Relaxed structures: Fm-3m NaCl(100) on Cmcm InVO4(011)

4 cells of NaCl(100) on 1 of InVO4(011), with [001] along [100]; the film is strained by +3.6% and −3.3% in the plane and +0.3% along its normal. The learned potential PET-MAD placed the film on the substrate, for up to three pairs of terminations. DFT then relaxed up to 6 Å on each side of the interface, with the rest of the substrate held and the rest of the film rigid, and the same atoms of each slab alone.

The interface (28 Cl, 14 In, 28 Na, 56 O and 14 V atoms), relaxed in r2SCAN+rVV10:
140
Lattice="5.7511 0 0 0 10.7321 0 0 0 50.4" pbc="T T F"
O 0.003 0.245 6.742
O 5.748 5.44 6.659
O 1.383 2.78 6.833
O 4.359 2.771 6.832
V 5.75 1.93 7.328
In 2.875 3.681 7.931
In 0.002 9.443 7.991
V 5.749 5.78 8.199
O 5.745 7.505 8.379
O 1.517 5.099 8.909
O 4.231 5.096 8.91
O 5.748 1.923 9.007
O 1.41 10.138 9.426
O 4.34 10.137 9.424
O 2.875 2.272 9.517
O 2.875 7.787 9.463
V 2.875 9.35 10.011
In 2.874 5.903 10.437
In 5.75 0.582 10.6
V 2.874 2.469 11.153
O 2.874 4.084 11.529
O 2.877 9.427 11.663
O 1.405 1.71 11.782
O 4.345 1.712 11.782
O 1.481 6.748 11.944
O 4.269 6.746 11.943
O 0.001 4.409 12.092
O 0.001 9.783 12.09
V 0 5.993 12.576
In 0 2.563 13.162
In 2.876 7.929 13.162
V 0 9.865 13.747
O 0 0.725 14.242
O 0 6.094 14.24
O 1.476 9.095 14.351
O 4.275 9.095 14.351
O 1.4 3.44 14.578
O 4.351 3.44 14.578
O 2.876 1.078 14.687
O 2.876 6.441 14.689
V 2.876 2.669 15.182
In 0 4.605 15.767
In 2.876 9.971 15.767
V 2.876 6.541 16.353
O 2.876 2.77 16.845
O 2.876 8.133 16.848
O 1.4 5.771 16.957
O 4.351 5.771 16.957
O 1.476 0.116 17.183
O 4.275 0.116 17.183
O 0 3.117 17.295
O 0 8.486 17.292
V 0 10.078 17.787
In 2.876 1.282 18.373
In 0 6.648 18.373
V 0 3.218 18.958
O 0 4.802 19.446
O 0 10.175 19.446
O 1.476 2.45 19.566
O 4.275 2.449 19.566
O 1.395 7.553 19.747
O 4.357 7.553 19.747
O 2.876 5.184 19.921
O 2.876 10.55 19.93
V 2.876 6.792 20.341
In 2.876 3.328 20.986
In 0 8.694 20.981
V 2.876 10.638 21.588
O 2.876 6.97 21.984
O 2.876 1.486 22.092
O 1.403 9.869 22.2
O 4.348 9.868 22.2
O 1.51 4.165 22.427
O 4.243 4.165 22.427
O 0.001 7.231 22.483
O 0.001 1.768 22.794
V 0.001 3.447 23.074
In 2.876 5.474 23.482
In 0 10.636 23.653
V 0.001 7.21 24.156
O 0.001 3.729 24.643
O 1.428 6.38 24.645
O 4.324 6.379 24.645
O 0 8.865 24.699
Cl 5.745 1.014 25.975
Na 2.874 6.731 26.64
Cl 2.872 3.942 26.687
Na 2.873 1.31 26.836
Na 5.746 4.169 26.817
Cl 2.87 9.429 26.908
Na 5.746 9.253 27
Cl 5.748 6.711 27.332
Cl 2.868 1.344 29.639
Na 2.868 4.049 29.6
Cl 5.744 3.93 29.667
Na 2.87 9.345 29.68
Cl 2.869 6.685 29.804
Cl 5.744 9.445 29.772
Na 5.746 1.325 29.88
Na 5.746 6.687 29.892
Na 2.866 1.328 32.553
Cl 5.742 1.328 32.553
Cl 2.866 4.011 32.553
Na 5.742 4.011 32.553
Na 2.866 6.694 32.553
Cl 5.742 6.694 32.553
Cl 2.866 9.377 32.553
Na 5.742 9.377 32.553
Cl 2.866 1.328 35.337
Na 5.742 1.328 35.337
Na 2.866 4.011 35.337
Cl 5.742 4.011 35.337
Cl 2.866 6.694 35.337
Na 5.742 6.694 35.337
Na 2.866 9.377 35.337
Cl 5.742 9.377 35.337
Na 2.866 1.328 38.121
Cl 5.742 1.328 38.121
Cl 2.866 4.011 38.121
Na 5.742 4.011 38.121
Na 2.866 6.694 38.121
Cl 5.742 6.694 38.121
Cl 2.866 9.377 38.121
Na 5.742 9.377 38.121
Na 0.006 1.334 40.923
Cl 2.867 1.331 40.891
Na 2.881 4.017 40.923
Cl 5.743 4.014 40.891
Na 0.006 6.7 40.923
Cl 2.867 6.697 40.891
Na 2.881 9.383 40.923
Cl 5.743 9.38 40.891
Na 2.873 1.331 43.632
Na 5.749 4.013 43.632
Na 2.873 6.697 43.632
Na 5.749 9.38 43.632
Cl 5.748 1.33 43.739
Cl 2.873 4.013 43.739
Cl 5.748 6.696 43.739
Cl 2.873 9.379 43.739

The strained slab of Fm-3m NaCl(100) alone (28 Cl and 28 Na atoms), relaxed in r2SCAN+rVV10:
56
Lattice="5.7511 0 0 0 10.7321 0 0 0 30.24" pbc="T T F"
Cl 5.744 1.335 6.722
Cl 2.865 4.02 6.725
Cl 5.742 6.703 6.718
Cl 2.867 9.385 6.727
Na 2.867 1.34 6.825
Na 5.74 4.021 6.83
Na 2.87 6.704 6.828
Na 5.745 9.388 6.836
Na 5.739 1.33 9.527
Na 2.863 4.012 9.532
Na 5.738 6.699 9.522
Na 2.864 9.381 9.528
Cl 2.873 1.332 9.565
Cl 5.74 4.015 9.565
Cl 2.867 6.698 9.565
Cl 5.742 9.38 9.568
Na 2.862 1.331 12.336
Cl 5.738 1.331 12.336
Cl 2.862 4.015 12.336
Na 5.738 4.015 12.336
Na 2.862 6.698 12.336
Cl 5.738 6.698 12.336
Cl 2.862 9.381 12.336
Na 5.738 9.381 12.336
Cl 2.862 1.331 15.12
Na 5.738 1.331 15.12
Na 2.862 4.015 15.12
Cl 5.738 4.015 15.12
Cl 2.862 6.698 15.12
Na 5.738 6.698 15.12
Na 2.862 9.381 15.12
Cl 5.738 9.381 15.12
Na 2.862 1.331 17.904
Cl 5.738 1.331 17.904
Cl 2.862 4.015 17.904
Na 5.738 4.015 17.904
Na 2.862 6.698 17.904
Cl 5.738 6.698 17.904
Cl 2.862 9.381 17.904
Na 5.738 9.381 17.904
Na 0.002 1.337 20.706
Cl 2.863 1.334 20.674
Na 2.877 4.021 20.706
Cl 5.738 4.017 20.674
Na 0.002 6.704 20.706
Cl 2.863 6.7 20.674
Na 2.877 9.387 20.706
Cl 5.738 9.383 20.674
Na 2.869 1.334 23.415
Na 5.745 4.017 23.415
Na 2.869 6.7 23.415
Na 5.745 9.383 23.415
Cl 5.744 1.333 23.522
Cl 2.868 4.016 23.522
Cl 5.744 6.699 23.522
Cl 2.868 9.382 23.522
